Relaxed crystal structures

Hf4CN4 (I4/m), no spin, relaxed in r2SCAN:
{"group": "I4/m", "cell": {"a": 8.123, "c": 3.86}, "sites": [["Hf", "8h", 0.0894, 0.2582, 0], ["C", "2a", 0, 0, 0], ["N", "8h", 0.1568, 0.6562, 0]]}
